Relaxed structures from a DFT study of a free-standing (112) film of 16 cation layers cut from tetragonal (P42/nmc) HfO2; indexed on a 3.6 × 3.6 × 5.2 Å cell, bare

They can include metastable forms, forms that only their symmetry keeps from distorting, and reference structures, such as a clean host or a free molecule. Many lattices were held, and may come from another functional. Learned potentials proposed many of the starting structures, and made any amorphous part.

A film (32 Hf and 64 O atoms), relaxed in r2SCAN+rVV10:
96
Lattice="5.0421 0 0 0 7.2123 0 0 0 42.5" pbc="T T F"
O 3.83 5.573 7.024
O 0.985 1.216 7.054
O 1.393 5.662 7.199
Hf 2.558 0.103 7.5
Hf 2.632 3.991 7.464
O 3.467 2.096 7.57
O 0.836 3.592 8.355
Hf 0.124 1.757 8.805
Hf 0.097 5.534 8.769
O 3.889 0.003 9.132
O 1.391 0.049 9.233
O 3.352 4.401 9.228
O 3.884 2.138 10.597
O 0.791 4.953 10.646
O 1.365 2.222 10.715
Hf 2.64 0.443 10.908
Hf 2.602 3.877 11.068
O 3.311 5.831 11.515
O 0.797 0.116 11.948
Hf 0.101 2.045 12.425
Hf 0.096 5.532 12.561
O 3.311 1.013 12.805
O 3.876 3.711 12.754
O 1.355 3.819 12.838
O 3.879 5.885 14.242
O 0.777 1.492 14.273
O 1.356 5.987 14.347
Hf 2.618 4.181 14.512
Hf 2.613 0.446 14.634
O 3.296 2.379 15.152
O 0.782 3.87 15.564
Hf 0.096 5.805 16.071
Hf 0.093 2.074 16.199
O 3.873 0.259 16.357
O 3.3 4.765 16.424
O 1.355 0.369 16.455
O 3.878 2.424 17.867
O 0.778 5.243 17.901
O 1.354 2.531 17.972
Hf 2.616 0.72 18.121
Hf 2.616 4.201 18.253
O 3.303 6.136 18.766
O 0.787 0.41 19.187
Hf 0.096 2.345 19.698
Hf 0.093 5.83 19.828
O 3.303 1.301 20.044
O 3.875 4.014 19.975
O 1.355 4.126 20.081
O 0.783 1.787 21.525
O 3.878 6.173 21.489
O 1.354 6.286 21.605
Hf 2.618 4.474 21.742
Hf 2.616 0.745 21.871
O 3.311 2.678 22.378
O 0.801 4.164 22.826
Hf 0.099 6.1 23.332
Hf 0.091 2.376 23.454
O 3.874 0.553 23.585
O 1.35 0.679 23.715
O 3.318 5.045 23.665
O 3.875 2.703 25.1
O 0.803 5.557 25.156
O 1.351 2.827 25.263
Hf 2.628 1.014 25.361
Hf 2.617 4.505 25.486
O 3.352 6.432 25.97
O 0.877 0.695 26.541
Hf 0.1 2.644 26.98
Hf 0.077 6.14 27.102
O 3.887 4.3 27.168
O 3.37 1.54 27.271
O 1.37 4.49 27.381
O 3.868 6.404 28.722
O 0.817 2.204 28.798
Hf 2.677 4.77 28.983
O 1.344 6.558 29.042
Hf 2.559 1.074 29.068
O 3.411 2.951 29.456
O 1.258 4.358 30.454
O 3.86 0.755 30.638
Hf 4.963 2.798 30.784
Hf 0.205 6.463 30.791
O 3.862 4.957 30.952
O 1.303 1.265 31.052
O 1.738 6.262 32.133
O 3.469 2.653 32.268
Hf 2.436 4.402 32.406
Hf 2.722 0.807 32.528
O 0.693 3.508 32.882
O 4.472 7.076 32.978
O 3.066 4.461 34.262
O 2.032 0.717 34.369
Hf 4.828 3.778 34.665
Hf 0.239 0.146 34.776
O 4.713 1.949 35.422
O 0.35 5.499 35.476

A film (32 Hf and 64 O atoms), relaxed in r2SCAN+rVV10:
96
Lattice="5.0421 0 0 0 7.2123 0 0 0 41.5" pbc="T T F"
O 1.173 1.942 6.998
O 4.018 4.798 7.029
O 3.609 2.031 7.169
Hf 2.371 0.36 7.437
Hf 2.446 3.685 7.474
O 1.535 5.678 7.546
O 4.169 7.174 8.326
Hf 4.905 1.904 8.74
Hf 4.879 5.338 8.779
O 1.114 3.584 9.105
O 1.651 0.77 9.201
O 3.613 3.629 9.206
O 4.213 1.321 10.618
O 1.119 5.719 10.57
O 3.639 5.801 10.685
Hf 2.363 4.022 10.88
Hf 2.402 0.245 11.038
O 1.692 2.199 11.485
O 4.208 3.696 11.917
Hf 4.903 5.626 12.394
Hf 4.907 1.899 12.53
O 1.128 0.079 12.724
O 3.649 0.186 12.808
O 1.693 4.594 12.775
O 1.125 2.254 14.211
O 4.227 5.072 14.241
O 3.648 2.354 14.314
Hf 2.385 0.548 14.48
Hf 2.392 4.026 14.602
O 1.709 5.959 15.119
O 4.224 0.238 15.529
Hf 4.908 2.173 16.036
Hf 4.911 5.653 16.165
O 1.131 3.839 16.323
O 1.704 1.133 16.391
O 3.649 3.948 16.421
O 1.126 6.005 17.834
O 4.226 1.61 17.867
O 3.651 6.111 17.934
Hf 2.389 4.3 18.087
Hf 2.39 0.568 18.219
O 1.702 2.503 18.73
O 4.223 3.991 19.147
Hf 4.909 5.925 19.659
Hf 4.912 2.195 19.79
O 1.13 0.382 19.942
O 3.649 0.489 20.043
O 1.705 4.884 20.01
O 1.128 2.546 21.455
O 4.226 5.363 21.488
O 3.651 2.652 21.554
Hf 2.39 0.839 21.708
Hf 2.389 4.322 21.838
O 1.701 6.256 22.35
O 4.224 0.532 22.767
Hf 4.91 2.467 23.278
Hf 4.911 5.947 23.411
O 1.706 1.424 23.631
O 1.129 4.136 23.563
O 3.648 4.242 23.664
O 4.226 1.901 25.107
O 1.128 6.299 25.077
O 3.652 6.407 25.174
Hf 2.39 4.593 25.333
Hf 2.388 0.861 25.461
O 1.702 2.796 25.968
O 4.231 4.287 26.377
Hf 4.913 6.22 26.895
Hf 4.907 2.485 27.018
O 1.127 0.68 27.183
O 3.647 0.78 27.287
O 1.706 5.174 27.257
O 1.129 2.847 28.691
O 4.214 5.652 28.723
O 3.65 2.954 28.773
Hf 2.387 1.133 28.967
Hf 2.383 4.619 29.103
O 1.686 6.549 29.579
O 4.215 0.834 30.011
Hf 4.923 2.787 30.459
Hf 4.885 6.222 30.618
O 1.118 4.443 30.813
O 1.693 1.711 30.881
O 3.641 4.525 30.928
O 4.174 2.261 32.297
O 1.093 6.616 32.291
O 3.636 6.66 32.393
Hf 2.359 4.906 32.718
Hf 2.386 1.128 32.757
O 1.649 3.07 33.17
O 4.061 4.567 33.948
Hf 4.968 6.56 34.024
Hf 4.894 2.671 34.06
O 1.091 1.001 34.327
O 3.697 1.09 34.502
O 1.5 5.448 34.469

A film (32 Hf and 64 O atoms), relaxed in r2SCAN+rVV10:
96
Lattice="5.0421 0 0 0 7.2123 0 0 0 41.5" pbc="T T F"
O 0.966 1.217 7.024
O 3.811 5.576 6.994
O 1.375 5.664 7.169
Hf 2.614 3.994 7.434
Hf 2.54 0.105 7.47
O 3.448 2.099 7.541
O 0.817 3.595 8.324
Hf 0.079 5.537 8.739
Hf 0.106 1.759 8.774
O 3.87 0.006 9.101
O 1.372 0.051 9.203
O 3.333 4.404 9.198
O 3.865 2.141 10.566
O 0.772 4.955 10.616
O 1.346 2.224 10.684
Hf 2.622 0.446 10.877
Hf 2.583 3.879 11.037
O 3.292 5.833 11.484
O 0.777 0.118 11.917
Hf 0.082 2.048 12.393
Hf 0.077 5.534 12.53
O 3.857 3.713 12.724
O 3.291 1.016 12.774
O 1.336 3.821 12.806
O 0.758 1.494 14.241
O 3.859 5.888 14.211
O 1.337 5.988 14.315
Hf 2.599 4.183 14.481
Hf 2.594 0.448 14.603
O 3.275 2.381 15.121
O 0.761 3.873 15.531
Hf 0.076 5.807 16.038
Hf 0.074 2.075 16.166
O 3.854 0.262 16.326
O 1.336 0.369 16.422
O 3.279 4.767 16.393
O 3.858 2.427 17.836
O 1.334 2.533 17.936
O 0.757 5.244 17.869
Hf 2.595 0.722 18.089
Hf 2.596 4.202 18.222
O 3.28 6.137 18.735
O 0.761 0.413 19.15
Hf 0.075 2.347 19.662
Hf 0.073 5.829 19.793
O 3.854 4.017 19.947
O 3.277 1.307 20.012
O 1.336 4.123 20.045
O 0.756 1.784 21.492
O 3.856 6.18 21.458
O 1.333 6.287 21.558
Hf 2.594 4.475 21.711
Hf 2.596 0.745 21.842
O 3.28 2.679 22.355
O 0.759 4.167 22.771
Hf 0.073 6.102 23.282
Hf 0.073 2.37 23.414
O 3.854 0.56 23.568
O 3.277 5.061 23.635
O 1.336 0.665 23.667
O 3.855 2.723 25.081
O 0.756 5.537 25.111
O 1.331 2.831 25.178
Hf 2.593 1.018 25.337
Hf 2.596 4.498 25.466
O 3.279 6.433 25.974
O 0.752 0.712 26.384
Hf 0.07 2.645 26.9
Hf 0.075 6.123 27.023
O 3.855 4.317 27.189
O 3.276 1.6 27.262
O 1.336 4.417 27.292
O 0.766 2.077 28.729
O 3.854 6.485 28.696
O 1.333 6.593 28.78
Hf 2.595 4.772 28.973
Hf 2.6 1.046 29.11
O 3.294 2.975 29.588
O 0.768 4.473 30.021
Hf 0.058 6.427 30.466
Hf 0.097 2.649 30.625
O 3.863 0.87 30.82
O 1.341 0.952 30.936
O 3.289 5.351 30.887
O 3.889 3.042 32.3
O 0.808 5.903 32.306
O 1.345 3.088 32.401
Hf 2.623 1.334 32.728
Hf 2.596 4.768 32.765
O 3.333 6.711 33.18
O 0.926 0.995 33.966
Hf 0.014 2.987 34.032
Hf 0.089 6.313 34.069
O 3.893 4.642 34.335
O 3.485 1.873 34.479
O 1.287 4.73 34.506

A film (32 Hf and 64 O atoms), relaxed in r2SCAN+rVV10 with its symmetry held:
96
Lattice="5.0421 0 0 0 7.2123 0 0 0 41.3" pbc="T T F"
O 1.322 1.973 6.984
O 3.72 5.579 6.984
O 3.739 2.248 7.229
O 1.303 5.854 7.229
Hf 2.462 0.345 7.378
Hf 2.58 3.951 7.378
Hf 0.017 2.12 8.739
Hf 5.025 5.727 8.739
O 3.85 0.214 8.823
O 1.192 3.821 8.823
O 1.335 0.495 9.083
O 3.707 4.101 9.083
O 4.043 1.983 10.566
O 0.999 5.589 10.566
Hf 2.614 0.546 10.822
Hf 2.428 4.153 10.822
O 1.481 2.359 10.996
O 3.561 5.965 10.996
O 1.266 0.25 12.37
O 3.776 3.856 12.37
Hf 0.04 2.266 12.505
Hf 5.002 5.872 12.505
O 3.783 0.656 12.711
O 1.259 4.262 12.711
O 1.306 2.128 14.149
O 3.737 5.734 14.149
Hf 2.505 0.464 14.351
Hf 2.537 4.07 14.351
O 3.822 2.471 14.515
O 1.22 6.078 14.515
O 3.779 0.346 15.976
O 1.263 3.952 15.976
Hf 0.007 2.331 16.142
Hf 5.035 5.937 16.142
O 1.27 0.712 16.307
O 3.772 4.318 16.307
O 3.793 2.196 17.768
O 1.249 5.802 17.768
Hf 2.524 0.576 17.947
Hf 2.518 4.183 17.947
O 1.274 2.546 18.13
O 3.768 6.152 18.13
O 1.262 0.427 19.574
O 3.78 4.034 19.574
Hf 0.001 2.414 19.749
Hf 5.041 6.02 19.749
O 3.782 0.791 19.922
O 1.26 4.397 19.922
O 1.261 2.272 21.378
O 3.781 5.878 21.378
Hf 2.522 0.649 21.551
Hf 2.52 4.255 21.551
O 3.783 2.636 21.726
O 1.259 6.242 21.726
O 3.795 0.518 23.17
O 1.247 4.124 23.17
Hf 0.003 2.487 23.353
Hf 5.039 6.093 23.353
O 1.272 0.867 23.532
O 3.77 4.473 23.532
O 3.791 2.351 24.993
O 1.251 5.957 24.993
Hf 2.528 0.733 25.158
Hf 2.514 4.339 25.158
O 1.258 2.718 25.324
O 3.784 6.324 25.324
O 1.301 0.592 26.785
O 3.741 4.198 26.785
Hf 5.026 2.6 26.949
Hf 0.016 6.206 26.949
O 3.827 0.935 27.151
O 1.215 4.541 27.151
O 1.262 2.407 28.589
O 3.78 6.013 28.589
Hf 2.561 0.797 28.795
Hf 2.481 4.404 28.795
O 3.787 2.814 28.93
O 1.255 6.42 28.93
O 4.002 0.704 30.304
O 1.04 4.311 30.304
Hf 0.093 2.517 30.478
Hf 4.949 6.123 30.478
O 1.522 1.081 30.734
O 3.52 4.687 30.734
O 3.856 2.569 32.217
O 1.186 6.175 32.217
O 1.329 2.849 32.477
O 3.713 6.455 32.477
Hf 2.538 0.943 32.561
Hf 2.504 4.549 32.561
Hf 4.983 2.718 33.922
Hf 0.059 6.325 33.922
O 1.218 0.815 34.071
O 3.824 4.422 34.071
O 3.843 1.091 34.316
O 1.199 4.697 34.316
